Relaxed surfaces of Pt6CdZn3 (P21/m)

Miller indices refer to the conventional cell with roughly a = 8.2 Å, b = 4.1 Å, c = 9.0 Å, beta = 96.8°. A slab's termination, or an adsorbate's site, needn't be the most stable one. Unless it was free, the lattice is the bulk crystal's, which may come from another functional.

A (31-1) slab with Cd16Pt24 beyond the crystal's formula (22 Cd, 60 Pt and 18 Zn atoms), relaxed in r2SCAN:
100
Lattice="9.734 0 0 -4.0732 13.6294 0 0 0 23.6926" pbc="T T F"
Cd 0.766 1.71 6.927
Cd -1.535 5.742 6.905
Cd 0.996 7.162 6.869
Cd 3.555 8.495 6.892
Cd 6.112 9.877 6.916
Cd 5.62 4.383 6.982
Cd -1.048 11.242 6.96
Cd 7.89 0.278 7.081
Pt 0.865 4.447 7.316
Pt 3.306 5.777 7.341
Pt 3.131 0.337 7.445
Pt 5.499 1.658 7.441
Pt 8.053 3.042 7.36
Pt 3.17 3.062 7.363
Pt 5.909 7.149 7.402
Pt -3.453 12.597 7.423
Pt -1.329 8.457 7.488
Pt 1.224 9.84 7.505
Pt 3.718 11.181 7.48
Pt 1.368 12.577 7.451
Pt 2.464 7.451 9.448
Pt -0.107 6.112 9.473
Pt 5.03 8.819 9.471
Zn 5.278 11.412 9.508
Zn -1.916 12.732 9.524
Zn 4.734 0.432 9.619
Pt 7.15 1.787 9.616
Cd -0.107 3.177 9.619
Pt 7.227 4.647 9.593
Pt 4.876 5.981 9.596
Zn 7.274 7.349 9.647
Zn 0.134 8.7 9.585
Zn 2.704 10.035 9.583
Pt -2.166 10.11 9.574
Pt 9.51 0.383 9.719
Pt 2.341 1.729 9.708
Pt 4.831 3.195 9.681
Cd 2.412 4.583 9.651
Pt 0.356 11.342 9.73
Pt 2.923 12.662 9.777
Pt 1.596 8.997 11.716
Pt 4.171 10.386 11.683
Pt -3.003 11.709 11.705
Zn 1.262 0.669 11.812
Zn 3.859 2.024 11.804
Zn 6.441 3.363 11.797
Cd 4.097 7.501 11.804
Pt -0.843 7.559 11.783
Pt 6.532 8.893 11.836
Pt -0.485 13.017 11.769
Pt 6.146 0.612 11.923
Pt -0.871 4.736 11.857
Cd 1.563 6.129 11.888
Pt 6.504 6.07 11.91
Zn -0.78 10.267 11.896
Zn 1.802 11.605 11.889
Zn 4.398 12.96 11.881
Pt 8.664 1.92 11.987
Pt 1.489 3.244 12.01
Pt 4.065 4.633 11.977
Pt 2.737 0.968 13.916
Pt 5.305 2.287 13.963
Zn -1.614 6.28 14.046
Cd 3.248 9.047 14.041
Pt 0.83 10.434 14.011
Pt 3.32 11.901 13.985
Pt -3.849 13.246 13.974
Pt 7.827 3.519 14.119
Zn 2.957 3.595 14.11
Zn 5.527 4.929 14.107
Pt 0.785 7.648 14.097
Pt -1.566 8.982 14.099
Cd 5.768 10.453 14.073
Pt -1.489 11.842 14.077
Zn 0.927 13.197 14.074
Zn 7.577 0.898 14.169
Zn 0.382 2.218 14.184
Pt 0.631 4.81 14.221
Pt 3.197 6.178 14.245
Pt 5.767 7.517 14.22
Pt 4.293 1.053 16.242
Pt 1.943 2.449 16.213
Pt 4.437 3.789 16.187
Pt 6.99 5.173 16.205
Pt 2.529 13.292 16.248
Pt 9.113 1.032 16.27
Pt -0.248 6.48 16.29
Pt -2.392 10.587 16.333
Pt 2.49 10.567 16.329
Pt 0.161 11.971 16.251
Pt 2.354 7.853 16.352
Pt 4.796 9.182 16.377
Cd -2.229 13.352 16.611
Cd 6.708 2.387 16.733
Cd 0.041 9.246 16.711
Cd -0.451 3.753 16.777
Cd 2.106 5.134 16.801
Cd 4.664 6.468 16.824
Cd 7.196 7.887 16.787
Cd 4.895 11.92 16.765

A (31-1) slab with Cd8Pt12 beyond the crystal's formula (16 Cd, 60 Pt and 24 Zn atoms), relaxed in r2SCAN:
100
Lattice="9.734 0 0 -4.0732 13.6294 0 0 0 23.6926" pbc="T T F"
Cd 6.134 9.829 6.928
Cd 0.758 1.738 6.973
Cd 5.595 4.412 6.975
Cd -1.01 11.177 7.015
Cd 7.897 0.263 7.134
Zn 1.01 7.14 7.226
Pt 3.145 3.1 7.343
Pt 0.804 4.553 7.314
Zn -1.549 5.747 7.262
Pt 3.256 5.873 7.328
Zn 3.562 8.459 7.26
Pt 3.135 0.325 7.441
Pt 5.494 1.66 7.423
Pt 8.048 3.134 7.354
Pt 5.921 7.132 7.394
Pt 1.383 12.536 7.44
Pt -3.438 12.574 7.428
Pt -1.266 8.331 7.504
Pt 1.28 9.715 7.526
Pt 3.72 11.083 7.495
Pt -0.129 6.134 9.488
Pt 2.446 7.47 9.475
Pt 5.023 8.839 9.463
Zn 5.277 11.423 9.515
Zn -1.914 12.734 9.529
Zn 4.734 0.431 9.603
Pt 7.148 1.798 9.598
Cd -0.114 3.186 9.616
Cd 2.404 4.586 9.62
Pt 7.211 4.658 9.58
Pt 4.856 5.987 9.586
Zn 0.117 8.725 9.631
Pt -2.167 10.104 9.559
Zn 2.693 10.055 9.629
Pt 9.509 0.389 9.714
Pt 2.339 1.732 9.69
Pt 4.824 3.192 9.66
Zn 7.248 7.365 9.662
Pt 0.36 11.345 9.729
Pt 2.922 12.666 9.774
Pt 1.601 8.999 11.75
Pt 4.179 10.389 11.705
Pt -3.001 11.708 11.706
Zn 1.265 0.667 11.808
Zn 3.856 2.019 11.792
Zn 6.439 3.357 11.788
Cd 4.099 7.511 11.804
Pt -0.839 7.563 11.801
Pt 6.538 8.893 11.835
Pt -0.482 13.011 11.775
Pt 6.143 0.618 11.917
Pt 4.059 4.631 11.943
Pt -0.878 4.737 11.857
Cd 1.562 6.119 11.889
Pt 6.499 6.067 11.892
Zn -0.779 10.273 11.904
Zn 1.805 11.61 11.901
Zn 4.396 12.963 11.885
Pt 8.662 1.922 11.987
Pt 1.482 3.241 11.988
Pt 2.739 0.963 13.918
Pt 5.301 2.285 13.964
Zn -1.588 6.264 14.03
Pt 0.837 10.437 14.032
Pt 3.322 11.898 14.003
Pt -3.848 13.24 13.979
Pt 7.828 3.525 14.134
Zn 2.968 3.574 14.064
Zn 5.544 4.904 14.061
Pt 0.805 7.642 14.107
Pt -1.55 8.971 14.112
Cd 3.257 9.043 14.073
Cd 5.775 10.444 14.076
Pt -1.487 11.832 14.094
Zn 0.926 13.198 14.09
Zn 7.575 0.896 14.163
Zn 0.384 2.207 14.178
Pt 0.638 4.79 14.23
Pt 3.215 6.159 14.217
Pt 5.79 7.496 14.204
Pt 1.941 2.547 16.197
Pt 4.381 3.914 16.167
Pt 6.927 5.299 16.189
Pt 4.278 1.093 16.252
Pt 9.098 1.055 16.264
Pt -0.26 6.497 16.298
Pt -2.387 10.496 16.339
Pt 2.516 10.529 16.35
Pt 0.167 11.969 16.27
Pt 2.525 13.304 16.252
Zn 2.099 5.17 16.433
Pt 2.405 7.756 16.364
Zn 7.21 7.882 16.43
Pt 4.856 9.076 16.379
Zn 4.651 6.489 16.466
Cd -2.236 13.366 16.559
Cd 6.67 2.452 16.678
Cd 0.066 9.218 16.718
Cd 4.903 11.891 16.72
Cd -0.473 3.8 16.765

A (31-1) slab with Cd4Pt36 beyond the crystal's formula (10 Cd, 72 Pt and 18 Zn atoms), relaxed in r2SCAN:
100
Lattice="9.734 0 0 -4.0732 13.6294 0 0 0 23.6926" pbc="T T F"
Cd 0.719 1.904 6.91
Cd 7.792 0.465 7.073
Pt 3.209 3.27 7.321
Pt 8.018 3.263 7.336
Pt 0.827 4.633 7.302
Pt -1.584 5.95 7.307
Pt 3.305 5.983 7.318
Pt 0.927 7.323 7.282
Pt 5.828 7.353 7.349
Pt 3.46 8.695 7.272
Pt 5.954 10.067 7.273
Pt 3.024 0.493 7.386
Pt 5.435 1.84 7.418
Pt 5.679 4.611 7.358
Pt -1.435 8.636 7.38
Pt 1.078 10.017 7.375
Pt -1.274 11.38 7.36
Pt 3.573 11.366 7.366
Pt 1.185 12.712 7.42
Pt -3.589 12.758 7.352
Zn 0.125 8.711 9.492
Zn 2.664 10.07 9.485
Zn 5.224 11.422 9.455
Zn -1.94 12.774 9.502
Zn 4.725 0.491 9.593
Pt 7.18 1.822 9.584
Cd -0.089 3.174 9.598
Cd 2.447 4.598 9.624
Pt 4.902 5.989 9.636
Pt -0.035 6.075 9.58
Zn 7.289 7.34 9.577
Pt 2.474 7.441 9.568
Pt 5.008 8.803 9.563
Pt -2.174 10.091 9.621
Pt 9.511 0.384 9.73
Pt 2.34 1.771 9.701
Pt 7.248 4.659 9.696
Pt 0.352 11.363 9.737
Pt 2.895 12.707 9.724
Pt 4.823 3.187 9.751
Pt -0.852 7.583 11.744
Pt 1.571 9.039 11.677
Pt 4.143 10.379 11.671
Pt -3.03 11.737 11.69
Zn 1.295 0.683 11.821
Zn 3.843 1.998 11.835
Zn 6.451 3.331 11.821
Cd 4.091 7.494 11.821
Pt 6.531 8.906 11.824
Pt -0.483 13.011 11.794
Pt 6.144 0.619 11.899
Pt -0.87 4.723 11.869
Pt 6.513 6.046 11.949
Cd 1.57 6.135 11.872
Zn -0.79 10.298 11.872
Zn 1.817 11.631 11.858
Zn 4.366 12.946 11.871
Pt 8.691 1.892 12.003
Pt 1.518 3.251 12.021
Pt 4.089 4.591 12.016
Pt 0.838 10.442 13.942
Pt 2.766 0.922 13.969
Pt 5.308 2.266 13.956
Pt -1.587 8.97 13.996
Pt 3.321 11.859 13.991
Pt -3.85 13.245 13.963
Pt 7.835 3.538 14.071
Pt 0.653 4.826 14.13
Pt 3.187 6.188 14.124
Zn -1.628 6.289 14.116
Pt 0.759 7.64 14.057
Pt 5.696 7.554 14.113
Cd 3.213 9.031 14.069
Cd 5.75 10.455 14.095
Pt -1.519 11.808 14.109
Zn 0.936 13.138 14.099
Zn 7.601 0.856 14.191
Zn 0.437 2.208 14.237
Zn 2.997 3.559 14.208
Zn 5.536 4.919 14.201
Pt 4.476 0.917 16.273
Pt 9.249 0.871 16.34
Pt 6.935 2.249 16.333
Pt 2.088 2.263 16.326
Pt 4.583 3.612 16.317
Pt 7.096 4.994 16.312
Pt -0.167 6.277 16.344
Pt -0.018 9.019 16.334
Pt 0.226 11.789 16.275
Pt 2.637 13.136 16.306
Pt -0.293 3.562 16.42
Pt 2.201 4.934 16.42
Pt 4.734 6.307 16.411
Pt 2.356 7.647 16.375
Pt 7.245 7.68 16.385
Pt 4.833 8.996 16.391
Pt -2.357 10.366 16.357
Pt 2.452 10.359 16.372
Cd -2.132 13.164 16.62
Cd 4.942 11.725 16.782

A (31-1) slab (10 Cd, 60 Pt and 30 Zn atoms), relaxed in r2SCAN:
100
Lattice="9.734 0 0 -4.0732 13.6294 0 0 0 23.6926" pbc="T T F"
Cd 0.767 1.709 7.045
Cd 7.92 0.232 7.166
Zn 0.999 7.158 7.243
Zn 3.553 8.46 7.247
Pt 3.186 3.11 7.339
Pt 0.809 4.559 7.305
Zn -1.559 5.789 7.267
Pt 3.3 5.861 7.324
Zn 6.156 9.804 7.258
Pt 5.506 1.705 7.415
Pt 7.97 3.185 7.351
Zn 5.554 4.439 7.382
Pt 5.918 7.153 7.396
Zn -0.976 11.21 7.359
Pt 1.383 12.519 7.429
Pt 3.154 0.279 7.452
Pt -1.308 8.433 7.489
Pt 1.235 9.758 7.512
Pt 3.785 11.034 7.497
Pt -3.359 12.425 7.458
Pt -0.113 6.129 9.485
Pt 2.448 7.469 9.467
Pt 5.013 8.843 9.463
Pt -2.182 10.138 9.546
Zn 4.74 0.44 9.586
Pt 7.15 1.792 9.587
Cd -0.127 3.196 9.598
Cd 2.406 4.588 9.61
Pt 7.213 4.679 9.581
Pt 4.856 5.995 9.599
Zn 0.11 8.722 9.62
Zn 2.684 10.055 9.612
Zn 5.26 11.431 9.557
Zn -1.909 12.76 9.572
Pt 9.518 0.39 9.691
Pt 2.335 1.743 9.678
Pt 4.821 3.185 9.687
Zn 7.259 7.377 9.655
Pt 0.365 11.347 9.742
Pt 2.92 12.663 9.764
Pt 1.603 8.999 11.738
Pt 4.176 10.378 11.715
Pt -3.004 11.707 11.73
Zn 1.266 0.669 11.81
Zn 3.839 2.012 11.795
Zn 6.445 3.363 11.789
Cd 4.097 7.513 11.811
Pt -0.836 7.557 11.792
Pt 6.548 8.895 11.828
Pt -0.475 13.008 11.79
Pt 6.136 0.621 11.903
Pt -0.888 4.734 11.864
Cd 1.564 6.116 11.881
Pt 6.497 6.073 11.9
Zn -0.784 10.266 11.903
Zn 1.822 11.618 11.898
Zn 4.395 12.96 11.883
Pt 8.665 1.922 11.962
Pt 1.485 3.251 11.978
Pt 4.058 4.63 11.955
Pt 2.741 0.967 13.929
Pt 5.296 2.282 13.951
Zn -1.598 6.252 14.038
Pt 0.84 10.444 14.006
Pt 3.326 11.886 14.015
Pt -3.857 13.239 14.002
Zn 7.57 0.869 14.121
Zn 0.4 2.198 14.136
Pt 7.843 3.491 14.147
Zn 2.977 3.574 14.08
Zn 5.551 4.908 14.072
Pt 0.805 7.635 14.094
Pt -1.552 8.95 14.111
Cd 3.255 9.041 14.083
Cd 5.788 10.433 14.095
Pt -1.489 11.837 14.105
Zn 0.921 13.189 14.107
Pt 0.648 4.786 14.23
Pt 3.213 6.16 14.226
Pt 5.774 7.501 14.208
Pt 9.02 1.205 16.235
Pt 1.876 2.596 16.196
Pt 4.426 3.871 16.181
Pt 6.969 5.196 16.204
Pt 2.507 13.351 16.241
Pt 4.278 1.111 16.263
Zn 6.637 2.419 16.334
Pt -0.257 6.476 16.297
Zn 0.107 9.19 16.311
Pt -2.31 10.444 16.342
Pt 0.155 11.924 16.278
Zn -0.495 3.825 16.435
Zn 2.108 5.17 16.446
Zn 4.661 6.472 16.45
Pt 2.361 7.769 16.369
Zn 7.22 7.84 16.425
Pt 4.852 9.071 16.388
Pt 2.475 10.52 16.354
Cd -2.259 13.397 16.526
Cd 4.894 11.921 16.647

A (31-1) slab with Cd2 beyond the crystal's formula (12 Cd, 60 Pt and 30 Zn atoms), relaxed in r2SCAN:
102
Lattice="9.734 0 0 -4.0732 13.6294 0 0 0 27.8382" pbc="T T F"
Cd 8.009 0.262 7.373
Cd 2.469 4.596 9.129
Cd -0.102 3.121 9.246
Zn 0.137 8.665 9.333
Zn 2.693 10.014 9.301
Zn 5.278 11.323 9.293
Zn -1.835 12.682 9.312
Zn 4.813 0.469 9.438
Pt 7.16 1.788 9.446
Pt 4.886 6.002 9.41
Pt -0.06 6.07 9.43
Pt 2.506 7.439 9.376
Pt 5.001 8.739 9.398
Pt 9.638 0.261 9.544
Pt 2.44 1.683 9.541
Pt 4.859 3.18 9.538
Pt 7.208 4.609 9.487
Zn 7.258 7.331 9.451
Pt -2.108 10.033 9.465
Pt 0.392 11.301 9.578
Pt 2.937 12.589 9.563
Pt 4.134 10.397 11.514
Pt -3.036 11.768 11.514
Zn 1.301 0.717 11.647
Pt 1.568 9.038 11.555
Pt -0.48 13.049 11.616
Zn 3.867 2.043 11.655
Zn 6.437 3.346 11.658
Pt -0.9 4.694 11.662
Cd 1.56 6.106 11.676
Cd 4.091 7.503 11.685
Pt -0.836 7.587 11.656
Pt 6.541 8.914 11.67
Zn -0.794 10.285 11.736
Zn 1.8 11.635 11.71
Zn 4.376 12.976 11.686
Pt 6.144 0.631 11.801
Pt 8.688 1.936 11.822
Pt 1.476 3.297 11.761
Pt 4.025 4.659 11.752
Pt 6.509 6.099 11.761
Pt 2.76 0.995 13.808
Pt 3.291 11.913 13.818
Pt -3.866 13.289 13.793
Pt 5.29 2.295 13.86
Zn 2.956 3.584 13.883
Zn 5.524 4.925 13.871
Zn -1.604 6.271 13.865
Pt 0.802 7.65 13.948
Cd 5.78 10.427 13.881
Pt 0.854 10.473 13.866
Pt -1.502 11.806 13.89
Zn 7.583 0.902 13.967
Zn 0.418 2.243 13.955
Pt 7.818 3.532 13.978
Pt 0.613 4.833 14.03
Pt 3.167 6.168 14.045
Pt 5.743 7.544 14.02
Pt -1.553 8.983 13.973
Cd 3.254 9.03 13.957
Zn 0.905 13.185 13.973
Pt 4.42 3.891 16.016
Pt 6.964 5.196 16.038
Pt 9.083 1.168 16.086
Pt 1.898 2.531 16.078
Zn 7.234 7.821 16.129
Zn 0.095 9.171 16.102
Pt 2.525 13.358 16.077
Pt 4.273 1.133 16.176
Zn 6.671 2.481 16.18
Zn -0.493 3.784 16.183
Zn 2.072 5.11 16.191
Pt -0.22 6.408 16.222
Zn 4.658 6.481 16.153
Pt 2.494 10.542 16.168
Pt 0.136 11.869 16.182
Cd 4.944 11.953 16.153
Cd -2.26 13.35 16.162
Pt 2.337 7.689 16.324
Pt 4.901 9.06 16.324
Pt -2.268 10.419 16.283
Pt 8.249 2.647 18.301
Pt 0.934 4.144 18.297
Pt 3.469 5.566 18.294
Pt 6.098 6.867 18.275
Pt -1.091 8.156 18.26
Pt 5.9 1.218 18.351
Pt 5.947 4.039 18.392
Zn -1.439 5.358 18.401
Pt 1.409 9.423 18.373
Pt 4.034 10.717 18.441
Zn 1.776 12.126 18.387
Pt -0.64 13.386 18.408
Pt 4.148 13.454 18.428
Zn 1.136 6.774 18.526
Zn 3.756 8.133 18.545
Zn 6.341 9.442 18.538
Zn -0.836 10.791 18.505
Pt -3.205 12.017 18.462
Cd 3.476 2.707 18.592
Cd 0.905 1.231 18.709
Cd 5.099 5.565 20.465

A (31-1) slab with Pt12Zn8 beyond the crystal's formula (8 Cd, 60 Pt and 32 Zn atoms), relaxed in r2SCAN:
100
Lattice="9.734 0 0 -4.0732 13.6294 0 0 0 23.6926" pbc="T T F"
Cd 0.728 1.696 7.055
Zn 1 7.165 7.247
Pt 3.192 3.103 7.339
Pt 0.811 4.555 7.306
Zn -1.559 5.775 7.273
Pt 3.3 5.872 7.323
Zn 3.554 8.491 7.257
Zn 6.153 9.822 7.271
Pt 3.155 0.285 7.445
Pt 5.539 1.689 7.41
Pt 7.962 3.156 7.359
Zn 5.548 4.441 7.378
Pt 5.92 7.159 7.398
Zn -0.989 11.237 7.367
Pt 1.416 12.551 7.433
Zn 7.839 0.198 7.499
Pt -1.308 8.442 7.489
Pt 1.234 9.782 7.504
Pt 3.786 11.094 7.498
Pt -3.415 12.464 7.46
Pt -0.112 6.133 9.483
Pt 2.452 7.472 9.468
Pt 5.018 8.841 9.467
Zn 4.736 0.443 9.584
Pt 7.143 1.787 9.596
Cd -0.126 3.201 9.598
Cd 2.408 4.59 9.605
Pt 7.213 4.678 9.578
Pt 4.857 5.996 9.597
Zn 0.118 8.726 9.616
Pt -2.174 10.135 9.551
Zn 2.688 10.054 9.603
Zn 5.267 11.425 9.568
Zn -1.918 12.759 9.559
Pt 9.507 0.395 9.672
Pt 2.334 1.743 9.672
Pt 4.822 3.186 9.676
Zn 7.262 7.376 9.655
Pt 0.366 11.353 9.734
Pt 2.918 12.65 9.792
Pt 1.604 8.998 11.739
Pt 4.171 10.38 11.715
Pt -3.001 11.708 11.732
Zn 1.257 0.667 11.799
Zn 3.851 2.018 11.781
Zn 6.44 3.364 11.791
Cd 4.098 7.514 11.814
Pt -0.836 7.559 11.792
Pt 6.547 8.895 11.833
Pt -0.477 13.013 11.779
Pt 6.138 0.616 11.914
Pt -0.886 4.734 11.859
Cd 1.563 6.116 11.879
Pt 6.497 6.07 11.901
Zn -0.779 10.266 11.902
Zn 1.81 11.612 11.911
Zn 4.404 12.962 11.893
Pt 8.662 1.921 11.961
Pt 1.49 3.249 11.978
Pt 4.057 4.632 11.954
Pt 2.742 0.98 13.901
Pt 5.295 2.276 13.959
Zn -1.602 6.254 14.038
Pt 0.839 10.443 14.017
Pt 3.327 11.887 14.021
Pt -3.846 13.234 14.021
Zn 7.579 0.87 14.134
Zn 0.393 2.204 14.124
Pt 7.835 3.494 14.141
Zn 2.973 3.576 14.089
Zn 5.543 4.904 14.077
Pt 0.803 7.634 14.095
Pt -1.552 8.952 14.114
Cd 3.253 9.04 14.088
Cd 5.786 10.428 14.095
Pt -1.482 11.842 14.097
Zn 0.925 13.186 14.109
Pt 0.643 4.788 14.226
Pt 3.209 6.158 14.224
Pt 5.773 7.496 14.21
Pt 9.075 1.165 16.233
Pt 1.875 2.535 16.195
Pt 4.427 3.848 16.189
Pt 6.969 5.188 16.204
Pt 2.506 13.345 16.248
Zn -2.178 13.432 16.193
Pt 4.245 1.079 16.26
Zn 6.65 2.392 16.325
Pt -0.259 6.471 16.295
Zn 0.113 9.189 16.315
Pt -2.301 10.473 16.334
Pt 0.122 11.941 16.283
Zn -0.493 3.808 16.421
Zn 2.107 5.138 16.435
Zn 4.661 6.464 16.446
Pt 2.361 7.757 16.369
Zn 7.22 7.854 16.42
Pt 4.85 9.075 16.387
Pt 2.469 10.526 16.354
Cd 4.933 11.933 16.638
